Relaxed structures: Mo(110) on HfN(110) (rock salt structure)

The metal film is strained to fit the substrate, and the learned potential PET-MAD placed it. DFT then relaxed the substrate's upper half and the film's two nearest planes, with the rest of the film rigid.

The substrate's slab alone (18 Hf and 18 N atoms), relaxed in r2SCAN+rVV10:
36
Lattice="3.1926 4.515 0 -6.3852 4.515 0 0 0 27.8157" pbc="T T F"
Hf -0.002 0.004 5.5
Hf -3.194 4.519 5.5
Hf -0.002 4.519 5.5
N -3.194 2.262 5.567
N -0.002 2.262 5.567
N -3.194 6.777 5.567
Hf -1.598 2.262 6.962
Hf 1.594 2.262 6.962
N -4.79 4.52 7.036
N -1.597 4.52 7.036
N 1.595 4.52 7.036
Hf -1.598 6.777 6.962
Hf 0 0 8.647
N -3.193 2.257 8.647
N 0 2.257 8.647
Hf -3.193 4.515 8.647
Hf 0 4.515 8.647
N -3.193 6.772 8.647
N -4.789 4.516 10.25
N -1.596 4.516 10.25
N 1.596 4.516 10.25
Hf -1.596 2.258 10.284
Hf 1.597 2.258 10.284
Hf -1.596 6.773 10.284
N 0 2.256 11.884
Hf -3.192 4.513 11.947
Hf 0.001 4.513 11.947
N -3.192 6.771 11.884
N 0 6.771 11.884
Hf -3.192 9.028 11.947
N -4.788 4.515 13.342
N -1.596 4.515 13.342
N 1.597 4.515 13.342
Hf -1.596 2.255 13.413
Hf -4.788 6.77 13.413
Hf -1.596 6.77 13.413

The strained film alone (24 Mo atoms), relaxed in r2SCAN+rVV10:
24
Lattice="3.1926 4.515 0 -6.3852 4.515 0 0 0 27.8157" pbc="T T F"
Mo 0.047 3.001 15.727
Mo -2.613 3.754 15.727
Mo -5.274 4.506 15.727
Mo 1.643 5.259 15.727
Mo -1.017 6.011 15.727
Mo -3.678 6.764 15.727
Mo 0.578 1.501 17.814
Mo -2.082 2.253 17.814
Mo 2.175 3.758 17.814
Mo -0.486 4.511 17.814
Mo -3.146 5.263 17.814
Mo -1.55 7.521 17.814
Mo 0.047 3.006 20.015
Mo -2.614 3.758 20.015
Mo -5.274 4.511 20.015
Mo 1.643 5.263 20.015
Mo -1.017 6.016 20.015
Mo -3.678 6.768 20.015
Mo 0.579 1.501 22.238
Mo -2.082 2.253 22.238
Mo 2.175 3.758 22.238
Mo -0.485 4.511 22.238
Mo -3.146 5.263 22.238
Mo -1.549 7.521 22.238
